Relaxed point defects in TiNb15Co16Si4Ge12 (Pm)

Each is one defect in a periodic cell, named by the atoms that it adds and removes. Nearby atoms may have rearranged, and its site needn't be the most stable one. Unless it was free, the lattice is the bulk crystal's, which may come from another functional.

One Nb vacancy (Co64Ge48Nb59Si16Ti4, net moment 1 μB), relaxed in r2SCAN:
191
Lattice="0.0206 0 14.1388 -12.5451 0 21.1682 0 -14.8269 0" pbc="T T T"
Nb -0.141 -12.977 2.21
Nb -0.118 -9.304 2.19
Nb -0.118 -5.523 2.19
Nb -0.141 -1.85 2.21
Ge -1.687 -12.984 4.358
Ge -1.566 -9.166 4.392
Ge -1.566 -5.661 4.392
Ge -1.687 -1.843 4.358
Nb -2.983 -11.087 5.749
Nb -2.983 -3.739 5.749
Nb -3.007 -7.413 5.772
Nb -3.003 0 5.781
Co -0.891 -12.971 6.659
Co -0.919 -9.316 6.679
Co -0.919 -5.511 6.679
Co -0.891 -1.856 6.659
Si -1.384 -7.413 7.847
Si -1.418 -11.128 7.882
Si -1.418 -3.699 7.882
Si -1.402 0 7.872
Nb -3.225 -12.994 8.352
Nb -3.215 -9.253 8.351
Nb -3.215 -5.574 8.351
Nb -3.225 -1.833 8.352
Nb -0.12 -12.966 9.274
Nb -0.129 -9.258 9.287
Nb -0.129 -5.569 9.287
Nb -0.12 -1.861 9.274
Ge -4.57 -11.12 9.748
Ge -4.57 -3.707 9.748
Ge -4.584 -7.413 9.754
Ge -4.602 0 9.792
Co -2.231 -11.119 10.097
Co -2.233 -7.413 10.09
Co -2.231 -3.708 10.097
Co -2.234 0 10.103
Co -3.994 -12.967 11.039
Co -4.009 -9.265 11.037
Co -4.009 -5.562 11.037
Co -3.994 -1.86 11.039
Ge -1.659 -12.985 11.428
Ge -1.693 -9.267 11.435
Ge -1.693 -5.56 11.435
Ge -1.659 -1.842 11.428
Nb -6.149 -11.119 11.895
Nb -6.151 -7.413 11.9
Nb -6.149 -3.708 11.895
Ti -6.165 0 11.933
Nb -2.988 -11.137 12.846
Nb -2.988 -3.69 12.846
Nb -2.992 0 12.844
Nb -2.984 -7.413 12.856
Ge -4.838 -12.985 13.296
Ge -4.824 -9.27 13.307
Ge -4.824 -5.557 13.307
Ge -4.838 -1.842 13.296
Co -7.172 -12.966 13.715
Co -0.884 -12.972 13.728
Co -7.172 -9.26 13.714
Co -0.883 -9.27 13.744
Co -7.172 -5.567 13.714
Co -0.883 -5.557 13.744
Co -7.172 -1.861 13.715
Co -0.884 -1.854 13.728
Co -5.443 -11.123 14.57
Co -5.441 -7.413 14.574
Co -5.443 -3.703 14.57
Co -5.428 0 14.579
Si -7.704 -11.114 14.923
Si -7.704 -7.413 14.932
Si -7.704 -3.713 14.923
Si -7.68 0 14.927
Si -1.403 0 14.942
Si -1.414 -11.133 14.951
Si -1.396 -7.413 14.966
Si -1.414 -3.694 14.951
Nb -3.219 -12.984 15.427
Nb -3.205 -9.267 15.42
Nb -3.205 -5.56 15.42
Nb -3.219 -1.843 15.427
Nb -6.402 -12.957 16.327
Nb -6.409 -9.265 16.333
Nb -6.409 -5.562 16.333
Nb -6.402 -1.87 16.327
Ge -4.558 -11.11 16.827
Ge -4.561 -7.413 16.828
Ge -4.558 -3.717 16.827
Ge -4.598 0 16.86
Co -8.51 -11.113 17.144
Co -8.505 -7.413 17.145
Co -8.51 -3.713 17.144
Co -2.216 -11.09 17.185
Co -2.222 -7.413 17.178
Co -2.216 -3.737 17.185
Co -8.511 0 17.158
Co -2.23 0 17.17
Co -10.271 -12.962 18.087
Co -3.991 -12.971 18.106
Co -10.287 -9.269 18.091
Co -3.947 -9.262 18.105
Co -10.287 -5.558 18.091
Co -3.947 -5.565 18.105
Co -10.271 -1.865 18.087
Co -3.991 -1.856 18.106
Ge -7.937 -12.982 18.48
Ge -7.971 -9.264 18.482
Ge -7.971 -5.563 18.482
Ge -7.937 -1.845 18.48
Nb -6.141 -11.11 18.962
Nb -6.137 -7.413 18.965
Nb -6.141 -3.717 18.962
Ti -6.147 0 19.016
Nb -9.267 -11.135 19.892
Nb -9.265 -7.413 19.911
Nb -9.267 -3.692 19.892
Nb -9.263 0 19.895
Ge -11.115 -12.987 20.341
Ge -11.115 -1.84 20.341
Ge -4.813 -12.973 20.361
Ge -11.101 -9.263 20.366
Ge -4.814 -9.266 20.372
Ge -11.101 -5.564 20.366
Ge -4.814 -5.561 20.372
Ge -4.813 -1.854 20.361
Co -7.154 -12.967 20.778
Co -7.162 -9.269 20.788
Co -7.162 -5.557 20.788
Co -7.154 -1.86 20.778
Co -11.721 -11.124 21.613
Co -5.429 -11.123 21.636
Co -5.425 -7.413 21.638
Co -11.721 -3.703 21.613
Co -5.429 -3.704 21.636
Co -11.71 0 21.626
Co -5.411 0 21.642
Co -11.707 -7.413 21.668
Si -7.697 -11.121 21.996
Si -7.67 -7.413 21.994
Si -7.697 -3.706 21.996
Si -7.66 0 21.988
Nb -9.486 -13.002 22.465
Nb -9.494 -9.224 22.492
Nb -9.494 -5.603 22.492
Nb -9.486 -1.825 22.465
Nb -6.396 -12.965 23.4
Nb -6.391 -9.276 23.396
Nb -6.391 -5.55 23.396
Nb -6.396 -1.862 23.4
Ge -10.831 -11.152 23.856
Ge -10.831 -3.675 23.856
Ge -10.863 0 23.912
Ge -10.914 -7.413 24.032
Co -8.483 -11.13 24.207
Co -8.51 -7.413 24.213
Co -8.483 -3.696 24.207
Co -8.495 0 24.229
Co -10.249 -9.32 25.138
Co -10.249 -5.507 25.138
Co -10.262 -12.977 25.167
Co -10.262 -1.85 25.167
Ge -7.944 -9.27 25.544
Ge -7.944 -5.557 25.544
Ge -7.939 -12.977 25.566
Ge -7.939 -1.85 25.566
Nb -12.426 -11.137 26.007
Nb -12.426 -3.689 26.007
Ti -12.427 0 26.056
Nb -9.289 -11.085 26.97
Nb -9.255 -7.413 26.958
Nb -9.289 -3.742 26.97
Nb -9.261 0 26.973
Ge -11.193 -9.173 27.323
Ge -11.193 -5.654 27.323
Ge -11.1 -12.978 27.423
Ge -11.1 -1.849 27.423
Co -11.695 -11.093 28.666
Co -11.66 -7.413 28.735
Co -11.695 -3.734 28.666
Co -11.691 0 28.698
Nb -9.478 -12.989 29.547
Nb -9.515 -9.269 29.495
Nb -9.515 -5.558 29.495
Nb -9.478 -1.838 29.547
Ge -10.833 -11.114 30.929
Ge -10.833 -3.713 30.929
Ge -10.824 -7.413 30.952
Ge -10.855 0 30.983
Nb -12.405 -11.11 33.08
Nb -12.409 -7.413 33.095
Nb -12.405 -3.717 33.08
Ti -12.417 0 33.12

One Co vacancy (Co63Ge48Nb60Si16Ti4, net moment 0.1 μB), relaxed in r2SCAN:
191
Lattice="0.0206 0 14.1388 -12.5451 0 21.1682 0 -14.8269 0" pbc="T T T"
Nb -0.103 -12.935 2.203
Nb -0.119 -9.27 2.198
Nb -0.108 -5.591 2.211
Nb -0.124 -1.857 2.213
Ge -1.677 -12.998 4.345
Ge -1.682 -9.269 4.347
Ge -1.708 -5.548 4.347
Ge -1.669 -1.841 4.361
Nb -2.995 -11.136 5.767
Nb -2.995 -7.413 5.773
Nb -2.998 -3.688 5.778
Nb -3.001 -0.004 5.779
Co -0.894 -12.975 6.658
Co -0.894 -9.268 6.67
Co -0.894 -5.555 6.666
Co -0.893 -1.856 6.662
Si -1.419 -11.128 7.876
Si -1.412 -7.412 7.877
Si -1.421 -3.7 7.883
Si -1.409 -0.002 7.878
Nb -3.228 -12.99 8.349
Nb -3.219 -9.267 8.348
Nb -3.219 -5.559 8.348
Nb -3.229 -1.838 8.347
Nb -0.127 -12.968 9.281
Nb -0.131 -9.272 9.284
Nb -0.132 -5.558 9.288
Nb -0.128 -1.857 9.286
Ge -4.576 -11.119 9.749
Ge -4.581 -7.416 9.749
Ge -4.569 -3.702 9.75
Ge -4.595 -0.004 9.791
Co -2.231 -11.118 10.093
Co -2.232 -7.415 10.095
Co -2.227 -3.706 10.1
Co -2.234 -0.001 10.107
Co -3.994 -12.967 11.035
Co -4.006 -9.265 11.036
Co -4.009 -5.563 11.031
Co -3.988 -1.86 11.042
Ge -1.661 -12.985 11.432
Ge -1.689 -9.268 11.435
Ge -1.692 -5.56 11.434
Ge -1.66 -1.84 11.441
Nb -6.174 -11.07 11.882
Nb -6.173 -7.457 11.886
Nb -6.146 -3.702 11.891
Ti -6.151 -0.012 11.93
Nb -2.988 -11.138 12.845
Nb -2.99 -14.821 12.852
Nb -2.988 -7.411 12.85
Nb -2.987 -3.698 12.851
Ge -4.851 -12.976 13.281
Ge -4.818 -9.269 13.308
Ge -4.837 -5.567 13.294
Ge -4.831 -1.842 13.298
Co -7.181 -12.97 13.715
Co -0.879 -12.971 13.732
Co -7.168 -9.269 13.7
Co -0.881 -9.268 13.743
Co -7.178 -5.559 13.721
Co -0.877 -5.559 13.739
Co -7.167 -1.857 13.707
Co -0.883 -1.856 13.74
Co -5.429 -14.822 14.574
Co -5.444 -11.122 14.565
Co -5.443 -7.416 14.568
Co -5.438 -3.707 14.565
Si -7.704 -11.117 14.918
Si -1.407 -11.127 14.945
Si -7.697 -7.421 14.918
Si -1.4 -7.412 14.945
Si -7.697 -3.699 14.927
Si -7.685 -0.003 14.924
Si -1.392 -14.821 14.955
Si -1.403 -3.708 14.959
Nb -3.219 -12.987 15.414
Nb -3.203 -9.267 15.418
Nb -3.21 -5.562 15.413
Nb -3.21 -1.837 15.423
Nb -6.406 -12.966 16.326
Nb -6.412 -9.271 16.328
Nb -6.41 -5.56 16.333
Nb -6.404 -1.857 16.329
Ge -4.565 -11.118 16.815
Ge -4.57 -7.416 16.815
Ge -4.565 -3.707 16.816
Ge -4.591 0.001 16.857
Co -8.51 -11.115 17.138
Co -8.51 -7.417 17.139
Co -8.509 -3.71 17.146
Co -8.515 -14.824 17.154
Co -2.219 -11.123 17.162
Co -2.22 -7.41 17.164
Co -2.221 -3.701 17.163
Co -2.228 -0.007 17.171
Co -10.271 -12.964 18.09
Co -3.984 -12.967 18.105
Co -10.286 -9.265 18.083
Co -3.986 -9.265 18.099
Co -10.286 -5.565 18.086
Co -3.999 -5.563 18.1
Co -10.272 -1.86 18.092
Co -3.984 -1.86 18.107
Ge -7.942 -12.982 18.48
Ge -7.968 -9.268 18.479
Ge -7.972 -5.563 18.482
Ge -7.941 -1.841 18.483
Nb -6.14 -11.116 18.959
Nb -6.139 -7.413 18.962
Nb -6.143 -3.713 18.96
Ti -6.151 0.001 19
Nb -9.265 -11.129 19.905
Nb -9.265 -7.42 19.911
Nb -9.267 -3.692 19.897
Nb -9.269 0.001 19.898
Ge -11.112 -12.985 20.348
Ge -4.826 -12.987 20.359
Ge -11.107 -9.269 20.361
Ge -4.808 -9.27 20.367
Ge -11.098 -5.557 20.361
Ge -4.812 -5.556 20.371
Ge -11.116 -1.842 20.351
Ge -4.833 -1.842 20.361
Co -7.158 -12.978 20.776
Co -7.153 -9.269 20.782
Co -7.157 -5.553 20.784
Co -7.165 -1.857 20.783
Co -11.709 -14.825 21.636
Co -11.703 -11.131 21.642
Co -5.415 -11.125 21.631
Co -11.701 -7.408 21.645
Co -5.413 -7.414 21.633
Co -11.718 -3.703 21.626
Co -5.433 -3.702 21.637
Co -5.423 0 21.646
Si -7.689 -14.821 21.997
Si -7.666 -11.128 21.983
Si -7.658 -7.411 21.983
Si -7.701 -3.707 22.002
Nb -9.501 -12.942 22.488
Nb -9.471 -9.268 22.458
Nb -9.492 -5.608 22.488
Nb -9.497 -1.837 22.48
Nb -6.388 -12.978 23.39
Nb -6.41 -9.271 23.422
Nb -6.392 -5.548 23.398
Nb -6.394 -1.857 23.392
Ge -10.86 -14.806 23.92
Ge -10.835 -3.727 23.879
Ge -10.79 -10.994 23.976
Ge -10.792 -7.541 23.978
Co -8.439 -11.167 24.195
Co -8.438 -7.367 24.195
Co -8.496 -3.707 24.219
Co -8.502 0.001 24.227
Co -10.253 -12.921 25.165
Co -10.268 -5.608 25.162
Co -10.265 -1.86 25.155
Ge -8.093 -9.268 25.492
Ge -7.931 -1.841 25.547
Ge -7.911 -12.998 25.564
Ge -7.943 -5.548 25.565
Nb -12.421 -3.713 26.016
Nb -12.452 -11.15 26.054
Nb -12.451 -7.38 26.055
Ti -12.428 0 26.057
Nb -9.256 -11.123 26.955
Nb -9.258 -7.424 26.962
Nb -9.256 -3.687 26.963
Nb -9.258 -0.005 26.964
Ge -11.097 -12.993 27.424
Ge -11.091 -9.269 27.351
Ge -11.086 -5.548 27.436
Ge -11.107 -1.842 27.41
Co -11.702 -11.119 28.681
Co -11.7 -7.419 28.684
Co -11.709 -3.696 28.691
Co -11.699 -0.005 28.699
Nb -9.48 -12.988 29.542
Nb -9.498 -9.267 29.516
Nb -9.472 -5.562 29.54
Nb -9.487 -1.837 29.538
Ge -10.831 -11.119 30.938
Ge -10.836 -7.415 30.939
Ge -10.832 -3.707 30.942
Ge -10.857 0.001 30.983
Nb -12.405 -11.116 33.083
Nb -12.404 -7.412 33.087
Nb -12.409 -3.713 33.086
Ti -12.415 0.001 33.125

One Ge vacancy (Co64Ge47Nb60Si16Ti4, net moment 0.3 μB), relaxed in r2SCAN:
191
Lattice="0.0206 0 14.1388 -12.5451 0 21.1682 0 -14.8269 0" pbc="T T T"
Nb -0.113 -12.973 2.193
Nb -0.105 -9.306 2.201
Nb -0.123 -5.555 2.217
Nb -0.101 -1.822 2.195
Ge -1.665 -12.99 4.326
Ge -1.673 -9.28 4.351
Ge -1.701 -5.558 4.355
Ge -1.644 -1.828 4.353
Nb -2.992 -11.136 5.76
Nb -2.994 -7.416 5.773
Nb -2.993 -3.688 5.768
Nb -2.992 -0.001 5.765
Co -0.773 -12.978 6.612
Co -0.898 -9.259 6.667
Co -0.894 -5.559 6.667
Co -0.897 -1.867 6.663
Si -1.398 -14.823 7.864
Si -1.408 -11.134 7.86
Si -1.414 -7.411 7.883
Si -1.422 -3.706 7.883
Nb -3.212 -12.989 8.341
Nb -3.213 -9.269 8.345
Nb -3.223 -5.561 8.343
Nb -3.223 -1.837 8.346
Nb -0.124 -12.967 9.27
Nb -0.127 -9.285 9.282
Nb -0.133 -5.557 9.293
Nb -0.121 -1.849 9.274
Ge -4.574 -11.125 9.742
Ge -4.576 -7.413 9.746
Ge -4.572 -3.709 9.745
Ge -4.598 -14.823 9.784
Co -2.237 -14.825 10.099
Co -2.232 -11.121 10.088
Co -2.23 -7.413 10.099
Co -2.229 -3.71 10.098
Co -3.994 -12.967 11.036
Co -4.011 -9.269 11.027
Co -4.005 -5.563 11.034
Co -3.997 -1.859 11.029
Ge -1.659 -12.986 11.429
Ge -1.693 -9.271 11.428
Ge -1.692 -5.559 11.443
Ge -1.662 -1.839 11.426
Ti -6.19 -14.774 11.914
Nb -6.178 -11.16 11.875
Nb -6.148 -7.409 11.891
Nb -6.149 -3.718 11.888
Nb -2.989 -11.135 12.841
Nb -2.988 -3.683 12.85
Nb -2.993 -0.002 12.841
Nb -2.988 -7.422 12.856
Ge -4.836 -12.984 13.292
Ge -4.837 -9.281 13.291
Ge -4.818 -5.558 13.307
Ge -4.852 -1.831 13.276
Co -7.187 -12.972 13.663
Co -0.884 -12.971 13.73
Co -7.176 -9.271 13.716
Co -0.879 -9.27 13.737
Co -7.165 -5.56 13.713
Co -0.882 -5.559 13.747
Co -7.177 -1.856 13.709
Co -0.878 -1.855 13.728
Co -5.449 -14.823 14.564
Co -5.457 -11.129 14.559
Co -5.432 -7.417 14.567
Co -5.433 -3.699 14.564
Si -7.718 -14.812 14.893
Si -7.728 -11.142 14.899
Si -1.405 -11.128 14.945
Si -7.686 -7.412 14.922
Si -7.693 -3.705 14.922
Si -1.395 0.001 14.938
Si -1.395 -7.421 14.959
Si -1.402 -3.694 14.957
Nb -3.212 -12.99 15.414
Nb -3.208 -9.271 15.409
Nb -3.201 -5.56 15.425
Nb -3.218 -1.836 15.408
Nb -6.423 -12.971 16.307
Nb -6.413 -9.284 16.323
Nb -6.404 -5.556 16.333
Nb -6.41 -1.846 16.315
Ge -4.596 -14.823 16.846
Ge -4.569 -11.128 16.807
Ge -4.569 -7.421 16.818
Ge -4.564 -3.698 16.817
Co -8.514 -14.821 17.133
Co -8.505 -11.123 17.127
Co -8.51 -7.417 17.145
Co -8.508 -3.705 17.144
Co -2.222 -11.111 17.159
Co -2.22 -7.416 17.166
Co -2.216 -3.702 17.165
Co -2.229 -0.011 17.162
Co -10.278 -12.969 18.082
Co -3.977 -12.97 18.095
Co -10.286 -9.264 18.088
Co -3.983 -9.274 18.096
Co -10.287 -5.563 18.089
Co -3.998 -5.562 18.098
Co -10.272 -1.861 18.089
Co -3.968 -1.851 18.1
Ge -7.94 -12.985 18.467
Ge -7.972 -9.277 18.475
Ge -7.97 -5.559 18.481
Ge -7.943 -1.831 18.472
Ti -6.144 -14.825 18.993
Nb -6.137 -11.116 18.954
Nb -6.143 -7.417 18.961
Nb -6.144 -3.708 18.958
Nb -9.269 -14.815 19.897
Nb -9.266 -11.146 19.897
Nb -9.266 -7.415 19.9
Nb -9.265 -3.69 19.894
Ge -11.123 -12.985 20.342
Ge -11.11 -1.84 20.344
Ge -4.817 -12.986 20.35
Ge -11.097 -9.271 20.36
Ge -4.808 -9.27 20.365
Ge -11.102 -5.557 20.364
Ge -4.816 -5.558 20.367
Ge -4.821 -1.842 20.352
Co -7.15 -12.972 20.763
Co -7.155 -9.262 20.777
Co -7.163 -5.559 20.788
Co -7.155 -1.863 20.77
Co -11.702 -11.121 21.641
Co -5.411 -11.126 21.624
Co -11.715 -7.417 21.629
Co -5.431 -7.415 21.634
Co -11.716 -3.696 21.626
Co -5.43 -3.701 21.632
Co -11.694 -0.005 21.646
Co -5.402 0 21.634
Si -7.663 -11.124 21.975
Si -7.694 -7.422 21.999
Si -7.699 -3.695 21.998
Si -7.652 -0.002 21.969
Nb -9.48 -12.987 22.449
Nb -9.492 -9.322 22.49
Nb -9.488 -5.56 22.481
Nb -9.499 -1.788 22.485
Nb -6.401 -12.97 23.405
Nb -6.395 -9.266 23.396
Nb -6.398 -5.557 23.396
Nb -6.391 -1.861 23.39
Ge -10.838 -7.439 23.883
Ge -10.832 -3.682 23.882
Ge -10.805 -14.691 24.013
Ge -10.787 -11.26 23.989
Co -8.438 -11.071 24.186
Co -8.495 -7.418 24.22
Co -8.494 -3.702 24.219
Co -8.438 -0.047 24.191
Co -10.278 -5.562 25.15
Co -10.27 -9.322 25.17
Co -10.261 -1.801 25.17
Ge -8.073 -12.978 25.472
Ge -7.961 -5.559 25.546
Ge -7.949 -9.265 25.57
Ge -7.924 -1.843 25.568
Nb -12.422 -7.413 26.02
Nb -12.422 -3.712 26.016
Nb -12.419 -11.164 26.126
Ti -12.417 -14.776 26.165
Nb -9.335 -14.777 26.946
Nb -9.328 -11.177 26.945
Nb -9.258 -7.407 26.967
Nb -9.259 -3.698 26.961
Co -10.96 -12.984 27.276
Ge -11.096 -9.257 27.446
Ge -11.096 -5.557 27.425
Ge -11.109 -1.853 27.436
Co -11.68 -14.782 28.686
Co -11.688 -11.163 28.685
Co -11.71 -7.405 28.697
Co -11.712 -3.71 28.694
Nb -9.585 -12.991 29.423
Nb -9.47 -9.263 29.544
Nb -9.478 -5.561 29.538
Nb -9.478 -1.843 29.546
Ge -10.819 -11.122 30.94
Ge -10.84 -7.415 30.943
Ge -10.834 -3.708 30.943
Ge -10.849 0.001 30.977
Nb -12.404 -11.112 33.08
Nb -12.409 -7.417 33.091
Nb -12.409 -3.71 33.087
Ti -12.411 -0.003 33.116

One Si vacancy (Co64Ge48Nb60Si15Ti4, net moment 0.7 μB), relaxed in r2SCAN:
191
Lattice="0.0206 0 14.1388 -12.5451 0 21.1682 0 -14.8269 0" pbc="T T T"
Nb -0.148 -12.983 2.218
Nb -0.112 -9.218 2.235
Nb -0.112 -5.609 2.235
Nb -0.148 -1.844 2.218
Ge -1.676 -12.99 4.371
Ge -1.697 -9.262 4.373
Ge -1.697 -5.565 4.373
Ge -1.676 -1.837 4.371
Nb -3.003 -11.134 5.783
Nb -3.001 -7.413 5.793
Nb -3.003 -3.693 5.783
Nb -2.994 0 5.79
Co -0.888 -12.97 6.669
Co -0.908 -9.267 6.683
Co -0.908 -5.56 6.683
Co -0.888 -1.857 6.669
Si -1.424 -11.125 7.888
Si -1.422 -7.413 7.896
Si -1.424 -3.702 7.888
Si -1.4 0 7.883
Nb -3.228 -12.994 8.359
Nb -3.226 -9.269 8.37
Nb -3.226 -5.558 8.37
Nb -3.228 -1.833 8.359
Nb -0.126 -12.966 9.288
Nb -0.134 -9.271 9.296
Nb -0.134 -5.555 9.296
Nb -0.126 -1.86 9.288
Ge -4.587 -11.125 9.773
Ge -4.591 -7.413 9.786
Ge -4.587 -3.702 9.773
Ge -4.603 0 9.799
Co -2.237 -11.116 10.106
Co -2.237 -7.413 10.114
Co -2.237 -3.711 10.106
Co -2.234 0 10.112
Co -3.991 -12.972 11.046
Co -4.007 -9.276 11.046
Co -4.007 -5.55 11.046
Co -3.991 -1.855 11.046
Ge -1.662 -12.983 11.44
Ge -1.691 -9.267 11.446
Ge -1.691 -5.56 11.446
Ge -1.662 -1.844 11.44
Nb -6.19 -11.083 11.91
Nb -6.176 -7.413 11.92
Nb -6.19 -3.744 11.91
Ti -6.173 0 11.937
Nb -3.001 0 12.848
Nb -2.988 -11.133 12.86
Nb -2.993 -7.413 12.861
Nb -2.988 -3.694 12.86
Ge -4.847 -12.976 13.286
Ge -4.827 -9.27 13.313
Ge -4.827 -5.557 13.313
Ge -4.847 -1.851 13.286
Co -7.172 -12.968 13.709
Co -0.889 -12.967 13.738
Co -7.179 -9.271 13.704
Co -0.874 -9.266 13.747
Co -7.179 -5.556 13.704
Co -0.874 -5.561 13.747
Co -7.172 -1.858 13.709
Co -0.889 -1.86 13.738
Co -5.444 -11.123 14.574
Co -5.438 -7.413 14.571
Co -5.444 -3.704 14.574
Co -5.428 0 14.572
Si -7.703 -11.123 14.925
Si -7.684 -7.413 14.932
Si -1.405 -7.413 14.948
Si -7.703 -3.704 14.925
Si -7.684 0 14.923
Si -1.407 0 14.944
Si -1.399 -11.115 14.968
Si -1.399 -3.712 14.968
Nb -3.22 -12.982 15.42
Nb -3.206 -9.268 15.427
Nb -3.206 -5.559 15.427
Nb -3.22 -1.845 15.42
Nb -6.405 -12.967 16.329
Nb -6.412 -9.274 16.336
Nb -6.412 -5.553 16.336
Nb -6.405 -1.86 16.329
Ge -4.564 -11.118 16.827
Ge -4.572 -7.413 16.827
Ge -4.564 -3.709 16.827
Ge -4.591 0 16.855
Co -8.508 -11.123 17.147
Co -8.508 -3.704 17.147
Co -2.217 -11.115 17.179
Co -8.504 -7.413 17.156
Co -2.22 -7.413 17.168
Co -2.217 -3.712 17.179
Co -8.516 0 17.154
Co -2.231 0 17.176
Co -10.269 -12.967 18.093
Co -3.985 -12.969 18.108
Co -10.291 -9.262 18.099
Co -3.99 -9.264 18.111
Co -10.291 -5.565 18.099
Co -3.99 -5.563 18.111
Co -10.269 -1.86 18.093
Co -3.985 -1.858 18.108
Ge -7.937 -12.988 18.482
Ge -7.979 -9.269 18.48
Ge -7.979 -5.558 18.48
Ge -7.937 -1.839 18.482
Nb -6.144 -11.106 18.969
Nb -6.141 -7.413 18.976
Nb -6.144 -3.721 18.969
Ti -6.147 0 18.997
Nb -9.275 -11.141 19.893
Nb -9.275 -3.686 19.893
Nb -9.268 0 19.903
Nb -9.205 -7.413 19.978
Ge -11.121 -12.987 20.35
Ge -4.824 -12.992 20.359
Ge -11.088 -9.259 20.372
Ge -4.816 -9.266 20.384
Ge -11.088 -5.568 20.372
Ge -4.816 -5.561 20.384
Ge -11.121 -1.84 20.35
Ge -4.824 -1.834 20.359
Co -7.156 -12.983 20.778
Co -7.167 -9.248 20.781
Co -7.167 -5.579 20.781
Co -7.156 -1.844 20.778
Co -11.718 -11.123 21.622
Co -5.412 -11.142 21.643
Co -11.718 -3.704 21.622
Co -5.412 -3.685 21.643
Co -11.712 0 21.633
Co -11.705 -7.413 21.655
Co -5.491 -7.413 21.685
Co -5.419 0 21.653
Si -7.676 -11.143 21.977
Si -7.676 -3.683 21.977
Si -7.673 0 22.003
Co -7.844 -7.413 22.121
Nb -9.494 -12.993 22.478
Nb -9.467 -9.301 22.486
Nb -9.467 -5.526 22.486
Nb -9.494 -1.834 22.478
Nb -6.378 -9.265 23.326
Nb -6.378 -5.562 23.326
Nb -6.394 -12.968 23.405
Nb -6.394 -1.859 23.405
Ge -10.869 -11.142 23.866
Ge -10.669 -7.413 23.923
Ge -10.869 -3.685 23.866
Ge -10.867 0 23.918
Co -8.508 -11.076 24.208
Co -8.508 -3.75 24.208
Co -8.502 0 24.234
Co -10.262 -12.971 25.163
Co -10.342 -9.324 25.184
Co -10.342 -5.503 25.184
Co -10.262 -1.856 25.163
Ge -8.013 -9.143 25.442
Ge -8.013 -5.684 25.442
Ge -7.94 -12.965 25.549
Ge -7.94 -1.862 25.549
Nb -12.428 -11.122 26.031
Nb -12.393 -7.413 25.989
Nb -12.428 -3.704 26.031
Ti -12.424 0 26.066
Nb -9.251 -11.073 26.945
Nb -9.251 -3.754 26.945
Nb -9.257 -7.413 27.003
Nb -9.256 0 26.963
Ge -11.088 -12.975 27.417
Ge -11.116 -9.265 27.447
Ge -11.116 -5.561 27.447
Ge -11.088 -1.852 27.417
Co -11.71 -11.13 28.7
Co -11.715 -7.413 28.709
Co -11.71 -3.697 28.7
Co -11.691 0 28.696
Nb -9.483 -12.989 29.545
Nb -9.478 -9.258 29.539
Nb -9.478 -5.569 29.539
Nb -9.483 -1.838 29.545
Ge -10.829 -11.116 30.948
Ge -10.829 -3.711 30.948
Ge -10.838 -7.413 30.953
Ge -10.858 0 30.983
Nb -12.407 -11.109 33.094
Nb -12.405 -7.413 33.099
Nb -12.407 -3.718 33.094
Ti -12.419 0 33.126
